Relaxed structures: amorphous La0.9Hf0.1O1.55 on 4H-SiC

The learned potential PET-MAD made the insulator by melting and quenching. DFT then relaxed each cell, the stacks only partly.

A periodic stack with two interfaces, and hydrogen caps where the channel is cut (C120H24Hf3La30O63Si120), relaxed in r2SCAN:
360
Lattice="9.2284 5.328 0 -9.2284 5.328 0 0 0 46.1632" pbc="T T T"
Si 1.536 2.66 0.039
Si 1.563 8.002 0.071
Si 3.059 5.306 0.417
C -4.593 4.374 0.545
C -1.532 9.756 0.54
C -0.004 1.76 0.618
C -1.528 4.42 0.604
C 4.616 4.406 0.602
C -7.685 4.452 0.62
C 6.169 7.043 0.61
C -6.153 7.074 0.635
C -3.077 7.077 0.604
C 0.022 7.09 0.64
C 1.512 4.436 0.671
C 3.081 7.086 0.711
Si -0.002 1.765 2.496
Si -4.604 4.427 2.477
Si -1.54 4.44 2.494
Si 4.623 4.432 2.55
Si 7.695 4.446 2.468
Si -7.697 4.451 2.502
Si -6.152 7.089 2.509
Si -3.078 7.091 2.493
Si -0.003 7.102 2.516
Si 6.163 7.092 2.499
Si 1.523 4.439 2.573
Si 3.077 7.108 2.588
C -1.538 0.888 3.142
C 1.538 0.888 3.142
C -6.152 3.552 3.142
C -3.076 3.552 3.142
C 0 3.552 3.142
C 3.076 3.552 3.142
C 6.152 3.552 3.142
C -4.614 6.216 3.142
C -1.538 6.216 3.142
C 1.538 6.216 3.142
C 4.614 6.216 3.142
C 0 8.88 3.142
Si -1.538 0.888 5.036
Si 1.538 0.888 5.036
Si -6.152 3.552 5.036
Si -3.076 3.552 5.036
Si 0 3.552 5.036
Si 3.076 3.552 5.036
Si 6.152 3.552 5.036
Si -4.614 6.216 5.036
Si -1.538 6.216 5.036
Si 1.538 6.216 5.036
Si 4.614 6.216 5.036
Si 0 8.88 5.036
C -3.076 1.776 5.666
C 0 1.776 5.666
C 3.076 1.776 5.666
C -7.69 4.44 5.666
C -4.614 4.44 5.666
C -1.538 4.44 5.666
C 1.538 4.44 5.666
C 4.614 4.44 5.666
C 7.69 4.44 5.666
C -3.076 7.104 5.666
C 0 7.104 5.666
C 3.076 7.104 5.666
Si -3.076 1.776 7.554
Si 0 1.776 7.554
Si 3.076 1.776 7.554
Si -7.69 4.44 7.554
Si -4.614 4.44 7.554
Si -1.538 4.44 7.554
Si 1.538 4.44 7.554
Si 4.614 4.44 7.554
Si 7.69 4.44 7.554
Si -3.076 7.104 7.554
Si 0 7.104 7.554
Si 3.076 7.104 7.554
C 0 0 8.178
C -4.614 2.664 8.178
C -1.538 2.664 8.178
C 1.538 2.664 8.178
C 4.614 2.664 8.178
C -6.152 5.328 8.178
C -3.076 5.328 8.178
C 0 5.328 8.178
C 3.076 5.328 8.178
C 6.152 5.328 8.178
C -1.538 7.992 8.178
C 1.538 7.992 8.178
Si 0 0 10.071
Si -4.614 2.664 10.071
Si -1.538 2.664 10.071
Si 1.538 2.664 10.071
Si 4.614 2.664 10.071
Si -6.152 5.328 10.071
Si -3.076 5.328 10.071
Si 0 5.328 10.071
Si 3.076 5.328 10.071
Si 6.152 5.328 10.071
Si -1.538 7.992 10.071
Si 1.538 7.992 10.071
C -3.076 1.776 10.702
C 0 1.776 10.702
C 3.076 1.776 10.702
C -7.69 4.44 10.702
C -4.614 4.44 10.702
C -1.538 4.44 10.702
C 1.538 4.44 10.702
C 4.614 4.44 10.702
C 7.69 4.44 10.702
C -3.076 7.104 10.702
C 0 7.104 10.702
C 3.076 7.104 10.702
H -3.076 1.776 11.772
H 0 1.776 11.772
H 3.076 1.776 11.772
H -7.69 4.44 11.772
H -4.614 4.44 11.772
H -1.538 4.44 11.772
H 1.538 4.44 11.772
H 4.614 4.44 11.772
H 7.69 4.44 11.772
H -3.076 7.104 11.772
H 0 7.104 11.772
H 3.076 7.104 11.772
H -3.076 1.776 15.632
H 0 1.776 15.632
H 3.076 1.776 15.632
H -7.69 4.44 15.632
H -4.614 4.44 15.632
H -1.538 4.44 15.632
H 1.538 4.44 15.632
H 4.614 4.44 15.632
H 7.69 4.44 15.632
H -3.076 7.104 15.632
H 0 7.104 15.632
H 3.076 7.104 15.632
C -3.076 1.776 16.702
C 0 1.776 16.702
C 3.076 1.776 16.702
C -7.69 4.44 16.702
C -4.614 4.44 16.702
C -1.538 4.44 16.702
C 1.538 4.44 16.702
C 4.614 4.44 16.702
C 7.69 4.44 16.702
C -3.076 7.104 16.702
C 0 7.104 16.702
C 3.076 7.104 16.702
Si 0 0 17.333
Si -4.614 2.664 17.333
Si -1.538 2.664 17.333
Si 1.538 2.664 17.333
Si 4.614 2.664 17.333
Si -6.152 5.328 17.333
Si -3.076 5.328 17.333
Si 0 5.328 17.333
Si 3.076 5.328 17.333
Si 6.152 5.328 17.333
Si -1.538 7.992 17.333
Si 1.538 7.992 17.333
C 0 0 19.227
C -4.614 2.664 19.227
C -1.538 2.664 19.227
C 1.538 2.664 19.227
C 4.614 2.664 19.227
C -6.152 5.328 19.227
C -3.076 5.328 19.227
C 0 5.328 19.227
C 3.076 5.328 19.227
C 6.152 5.328 19.227
C -1.538 7.992 19.227
C 1.538 7.992 19.227
Si -3.076 1.776 19.85
Si 0 1.776 19.85
Si 3.076 1.776 19.85
Si -7.69 4.44 19.85
Si -4.614 4.44 19.85
Si -1.538 4.44 19.85
Si 1.538 4.44 19.85
Si 4.614 4.44 19.85
Si 7.69 4.44 19.85
Si -3.076 7.104 19.85
Si 0 7.104 19.85
Si 3.076 7.104 19.85
C -3.076 1.776 21.738
C 0 1.776 21.738
C 3.076 1.776 21.738
C -7.69 4.44 21.738
C -4.614 4.44 21.738
C -1.538 4.44 21.738
C 1.538 4.44 21.738
C 4.614 4.44 21.738
C 7.69 4.44 21.738
C -3.076 7.104 21.738
C 0 7.104 21.738
C 3.076 7.104 21.738
Si -1.538 0.888 22.369
Si 1.538 0.888 22.369
Si -6.152 3.552 22.369
Si -3.076 3.552 22.369
Si 0 3.552 22.369
Si 3.076 3.552 22.369
Si 6.152 3.552 22.369
Si -4.614 6.216 22.369
Si -1.538 6.216 22.369
Si 1.538 6.216 22.369
Si 4.614 6.216 22.369
Si 0 8.88 22.369
C -1.538 0.888 24.262
C 1.538 0.888 24.262
C -6.152 3.552 24.262
C -3.076 3.552 24.262
C 0 3.552 24.262
C 3.076 3.552 24.262
C 6.152 3.552 24.262
C -4.614 6.216 24.262
C -1.538 6.216 24.262
C 1.538 6.216 24.262
C 4.614 6.216 24.262
C 0 8.88 24.262
Si -3.074 1.779 24.907
Si -0.002 1.782 24.898
Si 3.076 1.776 24.89
Si -4.606 4.436 24.885
Si -1.533 4.444 24.901
Si 1.53 4.436 24.909
Si 4.612 4.438 24.892
Si 7.684 4.446 24.872
Si -7.692 4.453 24.906
Si -3.074 7.105 24.88
Si 0.003 7.107 24.895
Si 3.067 7.106 24.9
C 7.663 4.47 26.732
C -3.066 7.121 26.746
C -3.076 1.793 26.811
C -0.011 1.804 26.781
C -4.582 4.432 26.761
C 1.512 4.435 26.815
C 4.598 4.444 26.779
C -7.696 4.503 26.816
C -1.523 4.472 26.793
C -6.141 7.109 26.769
C 0.002 7.143 26.776
C 3.039 7.118 26.793
Si 1.549 2.637 27.433
Si -1.53 2.708 27.435
Si -6.078 5.341 27.381
Si 3.049 5.324 27.381
Si 6.131 5.332 27.392
Si -3.056 5.361 27.382
Si -0.005 5.389 27.442
Si 9.156 5.366 27.386
Si -4.6 7.974 27.389
Si -1.541 8.043 27.355
Si 4.588 7.983 27.404
Si 1.505 8.062 27.431
O -5.86 5.309 29.016
O 3.008 5.275 29.031
O 6.073 5.298 29.043
O -3.007 5.424 29.024
O 8.968 5.425 29.029
O -4.554 7.908 29.019
O 4.482 7.933 29.04
O -1.527 8.159 28.971
O 1.573 2.504 29.08
O -1.488 2.768 29.087
O -0.016 5.509 29.104
O 1.469 8.233 29.069
La -7.643 5.403 30.286
La 4.565 4.176 30.437
La -1.762 6.786 30.549
La 2.641 7.023 30.538
La -1.889 1.137 30.605
La 0.489 3.83 30.612
La -4.119 4.174 30.577
O -1.857 4.303 31.535
O 5.042 6.805 31.495
O 0.389 1.688 31.635
O -6.48 3.764 31.691
O 2.439 4.903 32.027
O -3.089 8.487 31.995
O -4.4 5.623 32.727
O -0.369 6.902 32.705
O 7.478 5.865 33.174
La -2.211 5.046 33.688
La 5.262 6.541 33.731
La -4.721 7.826 33.713
La -1.382 8.846 33.725
La -6.126 4.348 33.917
La 0.148 1.659 34.007
La 1.415 5.794 34.027
O -0.193 4.043 34.357
O -6.696 6.68 34.381
O 0.653 9.708 34.648
O -3.564 3.347 34.683
O -2.784 7.143 34.729
O 5.27 4.513 34.823
O 3.089 7.21 34.951
O 2.19 4.187 35.969
O -0.037 6.723 36.189
O -6.025 4.635 36.396
O 0.039 1.977 36.452
La 2.463 1.553 36.75
La 0.018 4.369 36.847
La 1.098 8.7 36.77
La -4.149 3.478 36.898
La 4.11 4.854 36.902
La -2.473 7.275 37.099
O -4.733 7.918 37.124
O -2.387 4.874 37.381
O -1.13 9.245 37.723
O 5.365 6.777 38.078
La -1.027 1.047 38.322
O -7.919 5.54 38.363
O 2.75 5.127 39.028
O -0.335 3.472 39.086
O 1.774 8.316 39.306
O -2.176 6.938 39.486
O -4.893 4.214 39.712
La -2.247 4.745 39.923
Hf -6.754 4.936 39.942
La 3.769 6.949 39.933
La -0.629 8.568 39.967
O 8.345 5.507 40.393
La 1.601 3.748 40.549
O 2.534 1.551 40.639
O 5.443 6.103 41.745
O -7.183 4.412 41.836
O -0.553 5.577 41.782
O -2.896 4.074 42.096
O -1.465 8.728 42.12
O -0.103 2.711 42.227
O 3.3 4.083 42.299
O 2.937 6.943 42.28
La 7.69 5.864 42.603
La 1.923 1.418 43.04
La -5.112 3.752 43.004
La -3.084 7.395 43.035
La 0.54 7.416 42.988
Hf 4.201 5.595 43.111
Hf -1.159 4.144 43.172
O 0.083 0.11 44.414
O 5.946 5.187 44.409
O -2.949 5.302 44.431
O -1.623 2.635 44.511
O -6.049 5.33 44.495
O 0.005 5.336 44.496
O -1.433 7.826 44.54
O -4.645 7.957 44.514
O 1.545 2.871 44.625
O 4.51 7.475 44.56
O 1.791 8.005 44.648
Si -9.205 5.337 46.05
Si -1.54 2.632 46.138
Si -6.132 5.301 46.136
Si -3.047 5.299 46.081
Si -0.007 5.332 46.141
Si 6.145 5.286 46.057
Si -4.636 7.937 46.134
Si 4.629 7.868 46.157
Si -1.516 7.953 46.156

A periodic stack with two interfaces, and hydrogen caps where the channel is cut (C120H24Hf3La30O63Si120), relaxed in r2SCAN:
360
Lattice="9.2284 5.328 0 -9.2284 5.328 0 0 0 46.2516" pbc="T T T"
Si -4.652 2.708 0.004
Si 1.526 8.002 0.008
Si -0.011 10.64 0.517
C 3.049 1.794 0.63
C -1.56 4.431 0.553
C 7.663 4.432 0.649
C -4.65 4.487 0.588
C 1.535 4.454 0.58
C 4.604 4.453 0.585
C -3.082 7.115 0.553
C 3.063 7.108 0.607
C 6.118 7.097 0.606
C -0.015 1.783 0.661
C 0.006 7.101 0.656
C 1.538 9.767 0.698
Si 3.079 1.782 2.503
Si -1.55 4.441 2.471
Si 1.547 4.447 2.481
Si 4.607 4.447 2.478
Si -4.616 4.456 2.483
Si -3.077 7.097 2.469
Si 0.002 7.094 2.515
Si 3.073 7.094 2.491
Si 6.138 7.103 2.495
Si 0 1.79 2.571
Si -7.677 4.433 2.581
Si 7.672 4.431 2.566
C -1.538 0.888 3.142
C 1.538 0.888 3.142
C -6.152 3.552 3.142
C -3.076 3.552 3.142
C 0 3.552 3.142
C 3.076 3.552 3.142
C 6.152 3.552 3.142
C -4.614 6.216 3.142
C -1.538 6.216 3.142
C 1.538 6.216 3.142
C 4.614 6.216 3.142
C 0 8.88 3.142
Si -1.538 0.888 5.036
Si 1.538 0.888 5.036
Si -6.152 3.552 5.036
Si -3.076 3.552 5.036
Si 0 3.552 5.036
Si 3.076 3.552 5.036
Si 6.152 3.552 5.036
Si -4.614 6.216 5.036
Si -1.538 6.216 5.036
Si 1.538 6.216 5.036
Si 4.614 6.216 5.036
Si 0 8.88 5.036
C -3.076 1.776 5.666
C 0 1.776 5.666
C 3.076 1.776 5.666
C -7.69 4.44 5.666
C -4.614 4.44 5.666
C -1.538 4.44 5.666
C 1.538 4.44 5.666
C 4.614 4.44 5.666
C 7.69 4.44 5.666
C -3.076 7.104 5.666
C 0 7.104 5.666
C 3.076 7.104 5.666
Si -3.076 1.776 7.554
Si 0 1.776 7.554
Si 3.076 1.776 7.554
Si -7.69 4.44 7.554
Si -4.614 4.44 7.554
Si -1.538 4.44 7.554
Si 1.538 4.44 7.554
Si 4.614 4.44 7.554
Si 7.69 4.44 7.554
Si -3.076 7.104 7.554
Si 0 7.104 7.554
Si 3.076 7.104 7.554
C 0 0 8.178
C -4.614 2.664 8.178
C -1.538 2.664 8.178
C 1.538 2.664 8.178
C 4.614 2.664 8.178
C -6.152 5.328 8.178
C -3.076 5.328 8.178
C 0 5.328 8.178
C 3.076 5.328 8.178
C 6.152 5.328 8.178
C -1.538 7.992 8.178
C 1.538 7.992 8.178
Si 0 0 10.071
Si -4.614 2.664 10.071
Si -1.538 2.664 10.071
Si 1.538 2.664 10.071
Si 4.614 2.664 10.071
Si -6.152 5.328 10.071
Si -3.076 5.328 10.071
Si 0 5.328 10.071
Si 3.076 5.328 10.071
Si 6.152 5.328 10.071
Si -1.538 7.992 10.071
Si 1.538 7.992 10.071
C -3.076 1.776 10.702
C 0 1.776 10.702
C 3.076 1.776 10.702
C -7.69 4.44 10.702
C -4.614 4.44 10.702
C -1.538 4.44 10.702
C 1.538 4.44 10.702
C 4.614 4.44 10.702
C 7.69 4.44 10.702
C -3.076 7.104 10.702
C 0 7.104 10.702
C 3.076 7.104 10.702
H -3.076 1.776 11.772
H 0 1.776 11.772
H 3.076 1.776 11.772
H -7.69 4.44 11.772
H -4.614 4.44 11.772
H -1.538 4.44 11.772
H 1.538 4.44 11.772
H 4.614 4.44 11.772
H 7.69 4.44 11.772
H -3.076 7.104 11.772
H 0 7.104 11.772
H 3.076 7.104 11.772
H -3.076 1.776 15.632
H 0 1.776 15.632
H 3.076 1.776 15.632
H -7.69 4.44 15.632
H -4.614 4.44 15.632
H -1.538 4.44 15.632
H 1.538 4.44 15.632
H 4.614 4.44 15.632
H 7.69 4.44 15.632
H -3.076 7.104 15.632
H 0 7.104 15.632
H 3.076 7.104 15.632
C -3.076 1.776 16.702
C 0 1.776 16.702
C 3.076 1.776 16.702
C -7.69 4.44 16.702
C -4.614 4.44 16.702
C -1.538 4.44 16.702
C 1.538 4.44 16.702
C 4.614 4.44 16.702
C 7.69 4.44 16.702
C -3.076 7.104 16.702
C 0 7.104 16.702
C 3.076 7.104 16.702
Si 0 0 17.333
Si -4.614 2.664 17.333
Si -1.538 2.664 17.333
Si 1.538 2.664 17.333
Si 4.614 2.664 17.333
Si -6.152 5.328 17.333
Si -3.076 5.328 17.333
Si 0 5.328 17.333
Si 3.076 5.328 17.333
Si 6.152 5.328 17.333
Si -1.538 7.992 17.333
Si 1.538 7.992 17.333
C 0 0 19.227
C -4.614 2.664 19.227
C -1.538 2.664 19.227
C 1.538 2.664 19.227
C 4.614 2.664 19.227
C -6.152 5.328 19.227
C -3.076 5.328 19.227
C 0 5.328 19.227
C 3.076 5.328 19.227
C 6.152 5.328 19.227
C -1.538 7.992 19.227
C 1.538 7.992 19.227
Si -3.076 1.776 19.85
Si 0 1.776 19.85
Si 3.076 1.776 19.85
Si -7.69 4.44 19.85
Si -4.614 4.44 19.85
Si -1.538 4.44 19.85
Si 1.538 4.44 19.85
Si 4.614 4.44 19.85
Si 7.69 4.44 19.85
Si -3.076 7.104 19.85
Si 0 7.104 19.85
Si 3.076 7.104 19.85
C -3.076 1.776 21.738
C 0 1.776 21.738
C 3.076 1.776 21.738
C -7.69 4.44 21.738
C -4.614 4.44 21.738
C -1.538 4.44 21.738
C 1.538 4.44 21.738
C 4.614 4.44 21.738
C 7.69 4.44 21.738
C -3.076 7.104 21.738
C 0 7.104 21.738
C 3.076 7.104 21.738
Si -1.538 0.888 22.369
Si 1.538 0.888 22.369
Si -6.152 3.552 22.369
Si -3.076 3.552 22.369
Si 0 3.552 22.369
Si 3.076 3.552 22.369
Si 6.152 3.552 22.369
Si -4.614 6.216 22.369
Si -1.538 6.216 22.369
Si 1.538 6.216 22.369
Si 4.614 6.216 22.369
Si 0 8.88 22.369
C -1.538 0.888 24.262
C 1.538 0.888 24.262
C -6.152 3.552 24.262
C -3.076 3.552 24.262
C 0 3.552 24.262
C 3.076 3.552 24.262
C 6.152 3.552 24.262
C -4.614 6.216 24.262
C -1.538 6.216 24.262
C 1.538 6.216 24.262
C 4.614 6.216 24.262
C 0 8.88 24.262
Si 0.007 1.778 24.908
Si -4.623 4.442 24.886
Si -1.537 4.442 24.893
Si 1.545 4.444 24.889
Si 4.615 4.436 24.882
Si -6.152 7.097 24.878
Si -3.067 7.09 24.873
Si 0.005 7.106 24.898
Si 3.072 7.1 24.904
Si 6.155 7.098 24.895
Si -1.533 9.76 24.909
Si 1.535 9.768 24.909
C -6.138 7.087 26.741
C -3.045 7.052 26.733
C 0.025 1.789 26.823
C -7.697 4.444 26.804
C -4.639 4.432 26.762
C -1.532 4.44 26.791
C 1.564 4.449 26.77
C 4.632 4.408 26.769
C 0.023 7.103 26.785
C 3.079 7.088 26.808
C 6.165 7.082 26.814
C -1.52 9.74 26.829
Si -4.574 7.926 27.319
Si -4.627 2.673 27.374
Si -1.519 2.681 27.39
Si 1.611 2.687 27.396
Si -6.17 5.337 27.435
Si -3.111 5.287 27.402
Si 0.029 5.329 27.385
Si 3.117 5.296 27.426
Si 6.157 5.269 27.39
Si -1.536 7.928 27.415
Si 0.017 0.009 27.467
Si 1.546 8.009 27.452
O -4.432 7.783 28.911
O -4.568 2.685 29.024
O 1.773 2.781 29.016
O -3.201 5.147 29.039
O 0.06 5.358 29.03
O -0.033 0.099 29.111
O -1.59 2.705 29.082
O 3.203 5.236 29.081
O 6.139 5.245 29.091
O -6.204 5.36 29.065
O -1.563 7.803 29.061
O 1.567 8.022 29.098
Hf 6.17 7.005 30.029
La 1.718 6.275 30.444
La 0.36 2.151 30.575
La -1.696 5.782 30.563
La -1.209 9.419 30.636
La 4.068 3.299 30.658
La -5.1 4.481 30.716
O -1.696 1.041 31.372
O 4.988 7.53 31.578
O -0.164 4.27 31.652
O -3.983 6.314 31.844
O -0.255 7.44 31.798
O 2.318 2.483 32.014
O 5.985 3.945 32.056
O 2.767 5.702 32.734
La 5.127 5.883 33.204
O -6.192 4.3 33.304
La 1.105 4.147 33.514
La -2.399 7.487 33.665
La 1.389 7.907 33.723
La -5.839 6.595 33.764
O -0.569 8.743 34.429
O 1.514 2.253 34.713
O 4.967 2.978 34.734
O -3.112 5.474 34.859
O 0.555 5.956 35.023
O 4.867 6.846 35.299
La -4.759 3.871 35.6
O 2.143 8.231 36.133
O -5.589 6.38 36.374
La -1.384 5.153 36.538
La 2.478 5.788 36.638
Hf -4.215 7.811 36.72
La -0.153 8.889 36.741
O -0.588 0.442 36.764
O -2.198 7.526 36.843
La 1.271 1.801 36.944
O -3 3.524 37.043
O 0.823 4.058 37.166
O 4.325 4.301 37.174
La 6.467 6.458 37.339
O -1.426 5.382 38.894
O 2.219 5.896 38.892
O -4.276 7.436 38.897
O 4.798 7.132 38.995
O -1.187 2.3 39.097
O 6.789 4.687 39.117
O -7.484 6.041 39.126
O 0.239 8.505 39.093
La 4.413 4.739 39.613
La -3.067 3.665 39.66
La 0.606 4.191 39.679
La -1.849 7.553 39.654
La 2.565 8.152 39.698
Hf -5.774 6.634 40.003
La -0.409 0.299 40.147
O 2.662 3.21 40.2
O -5.177 4.674 40.155
O -1.752 6.712 41.802
O 4.769 4.475 41.934
O 0.774 4.897 41.897
O 2.844 7.764 41.899
O 0.076 1.881 42.016
O -3.217 3.261 41.991
O -5.438 6.774 41.965
O -0.42 9.6 42.128
La 2.589 3.451 42.858
La 0.573 7.213 42.931
La -5.079 4.602 42.956
La -1.255 4.124 43.078
La 4.852 6.535 43.07
La -3.021 8.215 43.141
La 0.043 0.542 43.723
O -3.138 5.319 44.467
O 3.13 5.368 44.492
O -1.479 2.396 44.62
O 1.354 2.588 44.624
O 4.441 2.685 44.587
O -4.661 2.803 44.638
O 6.283 5.233 44.551
O -6.505 5.393 44.612
O -0.018 5.448 44.592
O -1.332 8.092 44.633
O 1.504 8.203 44.672
Si -3.106 5.337 46.116
Si 3.075 5.347 46.135
Si -1.579 2.627 46.233
Si 1.527 2.679 46.237
Si 4.568 2.678 46.206
Si -0.005 5.35 46.213
Si 6.139 5.323 46.185
Si -6.217 5.373 46.213
Si -1.493 7.976 46.242
